Relaxed crystal structures

ErCoGe2 (Cmcm), relaxed in r2SCAN:
{"group": "Cmcm", "cell": {"a": 4.082, "b": 16.482, "c": 4.075}, "sites": [["Er", "4c", 0, 0.1111, 0.25], ["Co", "4c", 0, 0.3202, 0.25], ["Ge", "4c", 0, 0.4553, 0.25], ["Ge", "4c", 0, 0.7496, 0.25]]}

MgCoGe (P4/nmm), relaxed in r2SCAN:
{"group": "P4/nmm", "origin": 2, "cell": {"a": 3.857, "c": 6.113}, "sites": [["Co", "2a", 0.75, 0.25, 0], ["Ge", "2c", 0.25, 0.25, 0.2242], ["Mg", "2c", 0.25, 0.25, 0.6815]]}

CoGeTe (Pbca), relaxed in r2SCAN:
{"group": "Pbca", "cell": {"a": 6.169, "b": 6.208, "c": 11.126}, "sites": [["Co", "8c", 0, 0.1105, 0.1108], ["Ge", "8c", 0.1631, 0.7743, 0.0685], ["Te", "8c", 0.8815, 0.4907, 0.1755]]}

Y2CoGe6 (Amm2), relaxed in r2SCAN:
{"group": "Amm2", "cell": {"a": 4.053, "b": 3.958, "c": 21.484}, "sites": [["Y", "2b", 0.5, 0, 0.167], ["Y", "2b", 0.5, 0, 0.8318], ["Co", "2a", 0, 0, 0.391], ["Ge", "2a", 0, 0, 0.2851], ["Ge", "2a", 0, 0, 0.7112], ["Ge", "2a", 0, 0, 0.0622], ["Ge", "2a", 0, 0, 0.9457], ["Ge", "2b", 0.5, 0, 0.4445], ["Ge", "2b", 0.5, 0, 0.5602]]}

CoZnGe (P4/nmm), relaxed in r2SCAN:
{"group": "P4/nmm", "origin": 2, "cell": {"a": 3.805, "c": 5.678}, "sites": [["Co", "2a", 0.75, 0.25, 0], ["Ge", "2c", 0.25, 0.25, 0.2572], ["Zn", "2c", 0.25, 0.25, 0.7003]]}

CoSn2Ge (Cmce), relaxed in r2SCAN:
{"group": "Cmce", "cell": {"a": 16.637, "b": 6.042, "c": 6.041}, "sites": [["Co", "8d", 0.0729, 0, 0], ["Ge", "8f", 0, 0.155, 0.3461], ["Sn", "16g", 0.1624, 0.3135, 0.1899]]}

CoGaGe (P4/nmm), relaxed in r2SCAN:
{"group": "P4/nmm", "origin": 2, "cell": {"a": 3.957, "c": 5.438}, "sites": [["Co", "2a", 0.75, 0.25, 0], ["Ge", "2c", 0.25, 0.25, 0.2631], ["Ga", "2c", 0.25, 0.25, 0.721]]}

Co2ZnGe (Fm-3m), relaxed in r2SCAN:
{"group": "Fm-3m", "cell": {"a": 5.691}, "sites": [["Co", "8c", 0.25, 0.25, 0.25], ["Zn", "4b", 0.5, 0.5, 0.5], ["Ge", "4a", 0, 0, 0]]}

LuCoGe3 (Cmmm), relaxed in r2SCAN:
{"group": "Cmmm", "cell": {"a": 4.029, "b": 21.431, "c": 4.006}, "sites": [["Lu", "4j", 0, 0.1682, 0.5], ["Co", "4i", 0, 0.3895, 0], ["Ge", "4i", 0, 0.2852, 0], ["Ge", "4i", 0, 0.058, 0], ["Ge", "4j", 0, 0.4424, 0.5]]}

CoCuGe (P4/nmm), relaxed in r2SCAN:
{"group": "P4/nmm", "origin": 2, "cell": {"a": 3.667, "c": 5.731}, "sites": [["Co", "2a", 0.75, 0.25, 0], ["Ge", "2c", 0.25, 0.25, 0.2549], ["Cu", "2c", 0.25, 0.25, 0.6764]]}

Co4Zn5Ge3 (P4mm), relaxed in PBEsol:
{"group": "P4mm", "cell": {"a": 5.335, "c": 5.679}, "sites": [["Co", "4d", 0.2521, 0.2521, 0], ["Zn", "1a", 0, 0, 0.2701], ["Ge", "1b", 0.5, 0.5, 0.2575], ["Zn", "2c", 0.5, 0, 0.3017], ["Ge", "2c", 0.5, 0, 0.7461], ["Zn", "1a", 0, 0, 0.7141], ["Zn", "1b", 0.5, 0.5, 0.6993]]}

Co4Zn5Ge3 (P4mm), relaxed in r2SCAN:
{"group": "P4mm", "cell": {"a": 5.379, "c": 5.67}, "sites": [["Co", "4d", 0.2528, 0.2528, 0], ["Zn", "1a", 0, 0, 0.266], ["Ge", "1b", 0.5, 0.5, 0.2557], ["Zn", "2c", 0.5, 0, 0.301], ["Ge", "2c", 0.5, 0, 0.7478], ["Zn", "1a", 0, 0, 0.7186], ["Zn", "1b", 0.5, 0.5, 0.6999]]}

Co4Zn3Ge3 (I4/mmm), relaxed in r2SCAN:
{"group": "I4/mmm", "cell": {"a": 3.858, "c": 17.256}, "sites": [["Ge", "2a", 0, 0, 0], ["Zn", "2b", 0, 0, 0.5], ["Co", "8g", 0, 0.5, 0.0874], ["Zn", "4e", 0, 0, 0.1845], ["Ge", "4e", 0, 0, 0.3291]]}

Co4Zn3Ge3 (P-3m1), relaxed in r2SCAN:
{"group": "P-3m1", "cell": {"a": 3.977, "c": 9.684}, "sites": [["Ge", "1a", 0, 0, 0], ["Zn", "1b", 0, 0, 0.5], ["Ge", "2d", "1/3", "2/3", 0.3199], ["Zn", "2d", "1/3", "2/3", 0.8162], ["Co", "2d", "1/3", "2/3", 0.0696], ["Co", "2d", "1/3", "2/3", 0.567]]}

Co4Zn3Ge3 (C222), relaxed in r2SCAN:
{"group": "C222", "cell": {"a": 7.64, "b": 7.964, "c": 8.86}, "sites": [["Co", "4i", 0, 0, 0.2759], ["Co", "2b", 0, 0.5, 0], ["Co", "2c", 0.5, 0, 0.5], ["Co", "4k", 0.25, 0.25, 0.8695], ["Co", "4k", 0.25, 0.25, 0.3743], ["Zn", "4e", 0.1721, 0, 0], ["Ge", "8l", 0.2954, 0.9527, 0.3125], ["Ge", "4h", 0, 0.179, 0.5], ["Zn", "8l", 0.9236, 0.2544, 0.8617]]}
